Relaxed structures from a DFT study of interstitial C at the coincidence interface of B20 CoSi(001) with N-terminated TiN(111)

They can include metastable forms and reference structures, such as a clean host or a free molecule. Learned potentials proposed many of the starting structures, and made any amorphous part.

A periodic cell (CCo72N60Si72Ti45), relaxed in r2SCAN with the first 54 atoms held:
250
Lattice="8.7644 0 0 -4.3822 13.1466 0 0.7467 -0.1852 22.2947" pbc="T T T"
Ti 0.09 1.75 17.892
Ti 5.977 6.956 17.897
Ti 0.124 12.297 17.925
Ti 6.015 1.684 18.019
Ti 1.597 4.384 18.033
Ti 4.493 4.379 17.973
Ti 3.064 6.923 18.027
Ti 3.074 1.722 18.06
Ti 7.395 4.309 18.058
Ti 0.034 7.047 18.051
Ti 1.582 9.596 18.06
Ti 4.477 9.56 18.067
Ti -1.312 9.662 18.142
Ti -2.784 12.291 18.069
Ti 3.059 12.15 18.187
N 5.948 5.239 18.941
N 3.077 0.031 19.008
N 5.958 -0.015 18.958
N 1.532 2.603 18.969
N 4.574 2.638 19.04
N 7.462 2.602 19.043
N 3.011 5.203 19.038
N 0.084 5.272 19.012
N 8.906 0.105 19.114
N 4.559 7.703 19.064
N -1.406 7.953 19.092
N 0.186 10.664 19.104
N 1.567 7.877 19.211
N 3.033 10.432 19.178
N -2.846 10.471 19.238
Co 2.188 0.262 20.638
Si 5.327 7.133 20.629
Co -2.133 9.058 20.647
Co 2.132 9.245 20.639
Co 6.234 0.248 20.744
Si 5.294 2.733 20.652
Si 1.304 2.799 20.677
Si 0.887 11.247 20.675
Si -0.209 4.94 20.756
Co 2.172 4.979 20.778
Co 6.237 5.01 20.767
Si 1.281 7.085 20.806
Si -3.098 11.272 20.809
Si 8.546 0.301 20.894
Co 7.627 2.656 21.034
Co 3.392 11.308 21.538
Si 4.17 0.264 21.617
Si -0.113 9.065 21.648
Si 4.188 4.735 21.657
Co -0.956 6.961 21.7
Si 4.215 9.076 21.666
Co 3.294 2.582 21.787
Co 3.347 6.999 21.851
Co -1.056 11.274 21.852
Co 0.274 1.757 0.298
Co 4.823 1.862 0.508
Si 5.753 4.062 0.537
Si 1.223 4.087 0.64
Co 0.41 6.187 0.628
Co 4.815 10.534 0.621
Co 0.456 10.598 0.631
Si 1.314 12.809 0.607
Si -3.145 12.861 0.632
Co 4.821 6.23 0.673
Si 5.688 8.416 0.668
Si 1.278 8.478 0.715
Si 7.013 1.846 1.285
Si 2.671 1.827 1.481
Co -0.853 3.928 1.538
Co 3.583 3.975 1.544
Si -1.697 6.174 1.45
Si 2.68 6.212 1.55
Si 2.659 10.649 1.465
Co 3.535 12.759 1.521
Co -0.827 8.353 1.568
Co 3.563 8.387 1.591
Si -1.691 10.59 1.563
Co -0.828 12.764 1.552
Co 1.33 0.521 2.79
Co 5.731 0.525 2.769
Si 0.456 2.625 2.813
Si 4.881 2.634 2.814
Co 1.339 4.866 2.807
Co 5.745 4.862 2.787
Co 1.349 9.292 2.837
Co 5.729 9.271 2.835
Si 4.853 11.424 2.85
Si 0.48 7.017 2.869
Si 4.879 7.017 2.868
Si 0.486 11.435 2.862
Si 7.853 0.461 3.642
Si 3.49 0.452 3.673
Co 2.61 2.667 3.696
Co 6.995 2.663 3.706
Si -0.892 4.809 3.66
Si 3.497 4.812 3.667
Co -1.752 7.053 3.721
Co 2.62 7.061 3.73
Si -0.891 9.204 3.698
Si 3.481 9.226 3.695
Co -1.762 11.455 3.737
Co 2.622 11.463 3.723
Co 4.83 1.746 4.993
Co 0.426 1.758 4.974
Si 1.295 3.992 5.018
Si 5.687 3.977 5.02
Co 0.433 6.136 4.994
Co 4.82 6.128 4.98
Si 1.298 8.38 5.045
Si 5.694 8.38 5.038
Co 0.43 10.534 4.99
Co 4.81 10.536 4.996
Si -3.094 12.765 5.024
Si 1.297 12.759 5.054
Si 2.677 1.788 5.839
Si 2.678 6.18 5.85
Si 7.047 1.783 5.873
Co -0.846 3.931 5.899
Co 3.548 3.914 5.878
Si -1.692 6.182 5.85
Co -0.832 8.33 5.919
Co 3.544 8.325 5.89
Si -1.703 10.561 5.872
Si 2.669 10.57 5.875
Co -0.84 12.693 5.919
Co 3.527 12.708 5.901
Co 1.363 0.458 7.146
Co 5.765 4.819 7.144
Co 1.349 9.235 7.148
Co 5.721 0.41 7.234
Si 0.503 2.626 7.168
Co 1.371 4.857 7.157
Si 4.883 6.993 7.167
Co 5.778 9.223 7.165
Si 4.878 11.381 7.196
Si 4.872 2.568 7.251
Si 0.502 7.027 7.263
Si 0.437 11.285 7.264
Si 3.486 4.745 8.009
Si 3.471 0.403 8.076
Si 7.848 0.366 8.062
Co 2.654 2.637 8.082
Co 7.02 2.675 8.145
Si -0.871 4.806 8.072
Co -1.745 6.986 8.056
Co 2.619 7.025 8.091
Si 3.444 9.112 8.056
Co -1.73 11.342 8.141
Si -0.818 9.139 8.166
Co 2.565 11.367 8.198
Co 0.436 1.763 9.191
Co 4.799 6.053 9.177
Co 4.768 10.471 9.201
Co 0.516 6.105 9.33
Co 4.783 1.704 9.407
Si 1.355 3.993 9.387
Si 5.662 3.963 9.378
Si 5.647 8.322 9.367
Si 1.055 12.508 9.408
Si -3.094 12.769 9.367
Co 0.319 10.355 9.904
Si 2.75 5.979 10.231
Co 3.626 8.108 10.241
Co 3.68 12.669 10.243
Si 7.243 1.853 10.299
Co -1.077 8.065 10.26
Si 1.248 8.134 10.259
Si 2.755 10.295 10.29
Co -1.084 12.736 10.272
Si 2.378 1.814 10.389
Co 3.634 3.787 10.448
Co -0.668 4.051 10.399
Si 6.773 5.947 10.389
Si -2.025 10.361 10.357
C 6.186 0.379 10.738
N 3.032 5.253 11.843
N 1.649 2.502 11.932
N 4.485 2.725 11.949
N 7.416 2.663 11.864
N 0.058 5.193 11.949
N 0.17 10.581 11.947
N 8.834 -0.007 12.006
N 3.039 0.076 12.016
N 6.019 5.433 11.973
N 1.542 7.871 12.012
N 4.466 7.953 11.987
N -2.745 10.506 11.971
N 2.963 10.594 12.001
N 5.954 0.079 12.063
N -1.356 7.916 12.09
Ti 0.162 3.525 12.916
Ti 0.092 8.87 12.93
Ti -1.306 11.492 12.946
Ti 4.51 11.473 12.919
Ti 4.487 1.031 13.005
Ti 3.034 3.547 13.026
Ti 5.941 3.587 12.971
Ti 1.518 6.123 13.016
Ti 4.517 6.242 12.973
Ti 3.048 8.787 12.987
Ti 1.573 0.871 13.086
Ti -1.31 6.204 13.112
Ti 5.951 8.783 13.064
Ti 1.541 11.436 13.109
Ti 7.471 0.9 13.151
N 0.123 1.764 14.313
N 3.046 1.78 14.309
N 5.954 1.809 14.285
N 1.567 4.376 14.269
N 4.498 4.435 14.255
N 7.433 4.382 14.277
N 0.135 7.024 14.331
N 3.014 7.031 14.28
N 5.948 7.048 14.312
N -1.333 9.67 14.326
N 1.563 9.654 14.332
N 4.485 9.66 14.316
N -2.81 12.25 14.306
N 0.109 12.295 14.322
N 3.053 12.271 14.316
Ti 3.04 0.008 15.509
Ti 5.974 0.034 15.517
Ti 1.573 2.625 15.493
Ti 4.509 2.64 15.499
Ti 7.418 2.674 15.469
Ti 0.122 5.237 15.545
Ti 3.037 5.279 15.478
Ti 5.952 5.296 15.484
Ti -1.328 7.924 15.53
Ti 1.57 7.91 15.526
Ti 4.47 7.889 15.534
Ti 0.1 10.516 15.542
Ti 8.874 -0.051 15.567
Ti -2.807 10.513 15.553
Ti 3.054 10.531 15.561
N 1.593 0.867 16.739
N 4.499 0.914 16.72
N 7.425 0.872 16.705
N 0.107 3.522 16.702
N 3.033 3.514 16.712
N 5.969 3.511 16.688
N -1.322 6.145 16.709
N 1.562 6.148 16.739
N 4.478 6.117 16.71
N 1.607 11.395 16.745
N 3.03 8.745 16.791
N 0.109 8.797 16.789
N 5.965 8.787 16.757
N -1.361 11.397 16.758
N 4.499 11.37 16.816

A periodic cell (CCo72N60Si72Ti45), relaxed in r2SCAN with the first 54 atoms held:
250
Lattice="8.7644 0 0 -4.3822 13.1466 0 0.7467 -0.1852 22.2947" pbc="T T T"
Ti 0.09 1.75 17.892
Ti 5.977 6.956 17.897
Ti 0.124 12.297 17.925
Ti 6.015 1.684 18.019
Ti 1.597 4.384 18.033
Ti 4.493 4.379 17.973
Ti 3.064 6.923 18.027
Ti 3.074 1.722 18.06
Ti 7.395 4.309 18.058
Ti 0.034 7.047 18.051
Ti 1.582 9.596 18.06
Ti 4.477 9.56 18.067
Ti -1.312 9.662 18.142
Ti -2.784 12.291 18.069
Ti 3.059 12.15 18.187
N 5.948 5.239 18.941
N 3.077 0.031 19.008
N 5.958 -0.015 18.958
N 1.532 2.603 18.969
N 4.574 2.638 19.04
N 7.462 2.602 19.043
N 3.011 5.203 19.038
N 0.084 5.272 19.012
N 8.906 0.105 19.114
N 4.559 7.703 19.064
N -1.406 7.953 19.092
N 0.186 10.664 19.104
N 1.567 7.877 19.211
N 3.033 10.432 19.178
N -2.846 10.471 19.238
Co 2.188 0.262 20.638
Si 5.327 7.133 20.629
Co -2.133 9.058 20.647
Co 2.132 9.245 20.639
Co 6.234 0.248 20.744
Si 5.294 2.733 20.652
Si 1.304 2.799 20.677
Si 0.887 11.247 20.675
Si -0.209 4.94 20.756
Co 2.172 4.979 20.778
Co 6.237 5.01 20.767
Si 1.281 7.085 20.806
Si -3.098 11.272 20.809
Si 8.546 0.301 20.894
Co 7.627 2.656 21.034
Co 3.392 11.308 21.538
Si 4.17 0.264 21.617
Si -0.113 9.065 21.648
Si 4.188 4.735 21.657
Co -0.956 6.961 21.7
Si 4.215 9.076 21.666
Co 3.294 2.582 21.787
Co 3.347 6.999 21.851
Co -1.056 11.274 21.852
Co 0.273 1.771 0.302
Co 4.819 1.877 0.51
Si 5.752 4.083 0.538
Si 1.225 4.105 0.638
Co 0.408 6.206 0.632
Co 0.449 10.614 0.637
Co 4.808 10.551 0.627
Si 1.312 12.824 0.611
Si -3.146 12.874 0.634
Co 4.817 6.25 0.673
Si 5.688 8.436 0.671
Si 1.279 8.497 0.716
Si 7.012 1.877 1.284
Si 2.669 1.852 1.485
Co -0.854 3.964 1.54
Co 3.577 4.005 1.545
Si -1.699 6.209 1.456
Si 2.655 10.68 1.468
Co 3.53 12.789 1.526
Si 2.678 6.243 1.555
Co -0.831 8.389 1.574
Co 3.556 8.421 1.596
Si -1.694 10.621 1.572
Co -0.834 12.79 1.557
Co 1.321 0.561 2.792
Co 5.726 0.566 2.768
Si 0.451 2.667 2.813
Si 4.878 2.676 2.809
Co 1.331 4.91 2.805
Co 5.738 4.907 2.783
Co 1.337 9.341 2.842
Co 5.72 9.318 2.84
Si 0.476 7.065 2.871
Si 4.875 7.064 2.867
Si 0.479 11.477 2.877
Si 4.847 11.469 2.859
Si 7.846 0.515 3.645
Si 3.482 0.503 3.676
Co 2.6 2.721 3.695
Co 6.99 2.721 3.699
Si -0.898 4.869 3.657
Si 3.492 4.867 3.663
Co -1.76 7.119 3.724
Co 2.609 7.125 3.729
Si -0.894 9.268 3.71
Si 3.472 9.291 3.698
Co -1.768 11.511 3.75
Co 2.612 11.522 3.729
Co 0.418 1.819 4.977
Co 4.809 1.816 4.978
Si 5.677 4.044 5.014
Si 1.289 4.058 5.015
Co 0.423 6.205 4.998
Co 4.81 6.199 4.979
Si 5.683 8.457 5.043
Co 0.422 10.607 5.032
Co 4.791 10.612 5.018
Si -3.102 12.831 5.043
Si 1.292 8.457 5.061
Si 1.283 12.827 5.064
Si 2.672 1.856 5.846
Si -1.708 6.262 5.849
Si 2.671 6.256 5.838
Si 7.04 1.871 5.855
Co -0.856 4.019 5.892
Co 3.537 3.989 5.867
Co -0.838 8.415 5.944
Co 3.526 8.428 5.894
Si -1.703 10.657 5.9
Si 2.642 10.667 5.902
Co -0.848 12.774 5.938
Co 3.51 12.778 5.925
Co 1.351 4.934 7.149
Co 5.747 4.906 7.131
Co 1.361 0.542 7.167
Co 5.721 0.556 7.182
Si 0.496 2.712 7.153
Si 4.866 7.081 7.162
Co 5.752 9.326 7.161
Co 1.32 9.354 7.21
Si 4.859 11.486 7.23
Si 4.849 2.658 7.254
Si 0.468 7.082 7.256
Si 0.438 11.485 7.402
Si 3.47 4.842 7.987
Co 2.626 7.12 8.025
Si 3.448 9.245 8.038
Si 3.51 0.515 8.111
Si 7.806 0.468 8.083
Co 2.644 2.725 8.086
Co 7 2.789 8.105
Si -0.882 4.907 8.075
Co -1.777 7.084 8.053
Si -0.895 9.276 8.147
Co -1.746 11.465 8.194
Co 2.481 11.561 8.357
Co 0.39 1.873 9.169
Co 4.777 6.139 9.181
Co 4.747 10.552 9.228
Si 1.328 4.072 9.375
Si 5.651 4.063 9.365
Co 0.504 6.207 9.362
Si 5.625 8.398 9.394
Si 1.214 8.606 9.403
Si -3.143 12.887 9.401
Co 4.844 1.83 9.485
Co 0.269 10.611 9.98
Si 7.121 1.865 10.217
Co -1.084 8.187 10.246
Co 3.542 8.226 10.204
Si 1.231 12.86 10.17
Si 2.76 6.009 10.256
Co -1.094 12.899 10.279
Si 2.326 1.891 10.355
Co 3.571 3.871 10.389
Co -0.683 4.095 10.39
Si 6.763 6.023 10.384
Si -2.039 10.473 10.372
Si 2.808 10.477 10.37
Co 3.638 12.859 10.361
C 1.694 7.449 10.782
N 7.379 2.65 11.796
N 1.636 2.464 11.933
N 4.501 2.687 11.863
N 3.065 5.214 11.861
N 1.589 13.029 11.947
N 8.905 -0.052 12.016
N 0.069 5.159 11.964
N 6.029 5.44 11.959
N 4.451 7.934 11.989
N -2.743 10.499 11.991
N 0.17 10.516 11.985
N 3.036 0.001 12.073
N 1.511 7.793 12.091
N -1.323 7.885 12.069
N 2.977 10.516 12.088
Ti 4.514 0.97 12.882
Ti 0.151 3.461 12.886
Ti 7.441 0.84 12.958
Ti 3.056 3.495 12.985
Ti 5.941 3.557 12.981
Ti 4.522 6.196 12.976
Ti 3.06 8.738 13.019
Ti 5.954 8.748 13.03
Ti 0.088 8.846 12.988
Ti -1.291 11.443 12.992
Ti 4.523 11.416 12.984
Ti 1.577 0.822 13.103
Ti 1.526 6.026 13.065
Ti -1.3 6.169 13.116
Ti 1.553 11.385 13.153
N 5.962 1.758 14.222
N 4.501 4.4 14.242
N 0.102 1.724 14.28
N 3.07 1.741 14.284
N 1.572 4.321 14.265
N 7.431 4.349 14.264
N 3.025 6.987 14.309
N 5.955 7.026 14.311
N -1.337 9.64 14.336
N 4.497 9.628 14.324
N -2.806 12.225 14.328
N 0.118 12.257 14.342
N 3.056 12.257 14.31
N 0.137 6.981 14.351
N 1.568 9.609 14.36
Ti 7.42 2.64 15.441
Ti 3.054 -0.008 15.508
Ti 5.981 0.029 15.486
Ti 1.581 2.614 15.488
Ti 4.515 2.616 15.474
Ti 0.109 5.203 15.546
Ti 3.053 5.239 15.482
Ti 5.954 5.266 15.484
Ti -1.324 7.896 15.538
Ti 1.572 7.869 15.549
Ti 4.476 7.869 15.536
Ti 8.867 -0.063 15.561
Ti -2.797 10.495 15.561
Ti 0.108 10.486 15.57
Ti 3.052 10.487 15.582
N 1.593 0.854 16.732
N 4.507 0.903 16.711
N 7.424 0.863 16.694
N 0.109 3.491 16.694
N 3.035 3.486 16.706
N 5.972 3.491 16.676
N -1.323 6.123 16.713
N 1.563 6.119 16.742
N 4.481 6.1 16.71
N 1.611 11.385 16.748
N 3.034 8.724 16.8
N 0.109 8.778 16.799
N 5.965 8.77 16.76
N -1.359 11.386 16.766
N 4.499 11.362 16.817

A periodic cell (CCo72N60Si72Ti45), relaxed in r2SCAN with the first 54 atoms held:
250
Lattice="8.7644 0 0 -4.3822 13.1466 0 0.7467 -0.1852 22.2947" pbc="T T T"
Ti 0.09 1.75 17.892
Ti 5.977 6.956 17.897
Ti 0.124 12.297 17.925
Ti 6.015 1.684 18.019
Ti 1.597 4.384 18.033
Ti 4.493 4.379 17.973
Ti 3.064 6.923 18.027
Ti 3.074 1.722 18.06
Ti 7.395 4.309 18.058
Ti 0.034 7.047 18.051
Ti 1.582 9.596 18.06
Ti 4.477 9.56 18.067
Ti -1.312 9.662 18.142
Ti -2.784 12.291 18.069
Ti 3.059 12.15 18.187
N 5.948 5.239 18.941
N 3.077 0.031 19.008
N 5.958 -0.015 18.958
N 1.532 2.603 18.969
N 4.574 2.638 19.04
N 7.462 2.602 19.043
N 3.011 5.203 19.038
N 0.084 5.272 19.012
N 8.906 0.105 19.114
N 4.559 7.703 19.064
N -1.406 7.953 19.092
N 0.186 10.664 19.104
N 1.567 7.877 19.211
N 3.033 10.432 19.178
N -2.846 10.471 19.238
Co 2.188 0.262 20.638
Si 5.327 7.133 20.629
Co -2.133 9.058 20.647
Co 2.132 9.245 20.639
Co 6.234 0.248 20.744
Si 5.294 2.733 20.652
Si 1.304 2.799 20.677
Si 0.887 11.247 20.675
Si -0.209 4.94 20.756
Co 2.172 4.979 20.778
Co 6.237 5.01 20.767
Si 1.281 7.085 20.806
Si -3.098 11.272 20.809
Si 8.546 0.301 20.894
Co 7.627 2.656 21.034
Co 3.392 11.308 21.538
Si 4.17 0.264 21.617
Si -0.113 9.065 21.648
Si 4.188 4.735 21.657
Co -0.956 6.961 21.7
Si 4.215 9.076 21.666
Co 3.294 2.582 21.787
Co 3.347 6.999 21.851
Co -1.056 11.274 21.852
Co 0.293 1.769 0.294
Co 4.848 1.879 0.492
Si 5.782 4.088 0.53
Si 1.249 4.111 0.634
Co 0.432 6.207 0.628
Co 4.833 10.544 0.615
Co 0.476 10.613 0.622
Si 1.342 12.827 0.602
Si -3.12 12.879 0.629
Co 4.843 6.249 0.664
Si 5.71 8.437 0.667
Si 1.299 8.5 0.709
Si 7.044 1.882 1.266
Si -1.666 6.211 1.45
Si 2.714 1.855 1.476
Co -0.818 3.966 1.533
Co 3.616 4.007 1.536
Si 2.717 6.245 1.548
Si 2.693 10.678 1.457
Co -0.794 12.79 1.545
Co 3.57 12.786 1.516
Co -0.798 8.384 1.568
Co 3.592 8.414 1.589
Si -1.655 10.619 1.562
Co 5.79 0.569 2.746
Co 1.382 0.559 2.776
Si 0.51 2.669 2.794
Si 4.937 2.682 2.787
Co 1.388 4.909 2.795
Co 5.792 4.907 2.774
Co -2.985 9.309 2.83
Co 1.404 9.332 2.828
Si 0.542 11.478 2.848
Si 4.911 11.464 2.843
Si 0.533 7.066 2.859
Si 4.932 7.066 2.86
Si 7.92 0.516 3.625
Si -0.834 4.872 3.646
Si 3.552 0.506 3.655
Co 2.667 2.725 3.672
Co 7.054 2.722 3.672
Si 3.558 4.872 3.655
Co -1.699 7.114 3.711
Co 2.68 7.119 3.717
Si -0.829 9.264 3.698
Si 3.549 9.281 3.692
Co -1.698 11.505 3.727
Co 2.69 11.513 3.699
Co 4.9 1.822 4.944
Co 0.511 1.819 4.95
Si 5.759 4.049 4.999
Si 1.371 4.061 4.999
Co 0.505 6.205 4.98
Co 4.891 6.201 4.973
Si 1.372 8.446 5.029
Co 0.516 10.609 4.979
Co 4.906 10.596 4.996
Si -3.003 12.827 5.02
Si 1.388 12.836 5.013
Si 5.778 8.457 5.052
Si 2.771 1.868 5.816
Si 7.144 1.876 5.817
Si -1.614 6.258 5.835
Si 2.76 6.265 5.838
Co -0.766 4.013 5.869
Co 3.623 3.997 5.858
Co -0.758 8.406 5.91
Co 3.636 8.401 5.904
Si -1.59 10.651 5.884
Si 2.779 10.658 5.854
Co -0.737 12.79 5.887
Co 3.636 12.776 5.884
Co 1.484 0.552 7.125
Co 5.865 0.557 7.118
Si 0.601 2.71 7.131
Co 1.462 4.937 7.128
Co 5.846 4.907 7.116
Co 1.506 9.317 7.095
Si 4.962 2.658 7.212
Si 0.601 7.113 7.239
Si 4.981 7.089 7.174
Co -2.88 9.326 7.204
Si 0.64 11.483 7.243
Si 4.996 11.464 7.235
Si 7.96 0.48 8.021
Si 3.573 4.836 7.993
Si -0.785 4.888 8.046
Co -1.639 7.062 8.041
Si 3.643 0.519 8.051
Co 2.752 2.725 8.051
Co 7.11 2.771 8.074
Co 2.717 7.117 8.076
Si -0.742 9.216 8.14
Si 3.544 9.228 8.098
Co -1.578 11.518 8.084
Co 2.763 11.525 8.137
Co 0.516 1.865 9.15
Co 4.894 6.132 9.173
Si 5.744 4.031 9.337
Co 0.611 6.175 9.295
Co 0.811 10.408 9.254
Co 4.93 10.554 9.335
Co 4.97 1.813 9.396
Si 1.429 4.072 9.354
Si 5.799 8.41 9.39
Si -2.95 12.881 9.364
Si 7.228 1.824 10.181
Si 2.817 6.061 10.21
Si 1.384 8.221 10.208
Co 3.749 8.157 10.245
Si 1.411 12.857 10.195
Co -0.956 8.005 10.286
Si 2.889 10.479 10.317
Co 3.76 12.82 10.252
Co -0.895 13.054 10.284
Si 2.409 1.959 10.377
Co 3.658 3.885 10.388
Co -0.614 4.057 10.351
Si 6.829 5.945 10.418
Si -0.776 10.744 10.577
C -2.616 10.417 10.771
N 7.375 2.627 11.775
N 3.031 5.258 11.813
N 1.62 2.449 11.938
N 4.463 2.69 11.88
N 0.041 5.164 11.927
N 6.008 5.407 11.966
N 1.501 7.886 11.992
N 4.453 7.924 12.003
N 1.498 12.987 11.998
N 4.46 13.041 12.015
N -1.386 7.903 12.086
N -2.915 10.467 12.05
N -0.032 10.517 12.147
N 2.902 10.516 12.067
N -1.411 13.032 12.073
Ti 4.431 0.928 12.845
Ti 7.392 0.829 12.924
Ti 0.13 3.467 12.888
Ti 3.017 3.517 12.964
Ti 5.911 3.539 12.951
Ti 1.497 6.09 12.98
Ti 4.504 6.189 12.994
Ti 3.007 8.734 12.984
Ti 0.041 8.759 13.046
Ti 1.53 0.797 13.072
Ti -1.331 6.151 13.114
Ti 5.904 8.706 13.118
Ti 4.395 11.415 13.092
Ti 1.483 11.364 13.159
Ti -1.402 11.412 13.282
N 5.93 1.751 14.211
N 1.551 4.34 14.237
N 4.477 4.392 14.227
N 0.071 1.721 14.268
N 3.033 1.733 14.274
N 7.413 4.342 14.253
N 0.117 6.986 14.329
N 2.991 6.993 14.283
N 5.927 7.008 14.324
N 2.988 12.256 14.334
N -1.383 9.622 14.395
N 1.529 9.613 14.38
N 4.447 9.626 14.36
N -2.88 12.241 14.382
N 0.078 12.264 14.383
Ti 7.401 2.638 15.435
Ti 3.007 0.013 15.54
Ti 5.941 0.03 15.479
Ti 1.559 2.615 15.476
Ti 4.491 2.625 15.461
Ti 0.103 5.213 15.528
Ti 3.024 5.239 15.461
Ti 5.938 5.257 15.478
Ti -1.356 7.904 15.546
Ti 1.56 7.864 15.54
Ti 4.44 7.869 15.543
Ti 8.841 -0.058 15.566
Ti -2.845 10.487 15.619
Ti 0.075 10.476 15.612
Ti 3.016 10.476 15.602
N 1.569 0.87 16.74
N 4.49 0.912 16.714
N 7.397 0.878 16.693
N 0.094 3.496 16.681
N 3.019 3.491 16.695
N 5.956 3.49 16.67
N -1.332 6.117 16.71
N 1.553 6.117 16.736
N 4.468 6.095 16.706
N 3.016 8.718 16.807
N 0.1 8.766 16.808
N 5.945 8.759 16.778
N -1.38 11.384 16.789
N 1.592 11.383 16.76
N 4.468 11.364 16.835
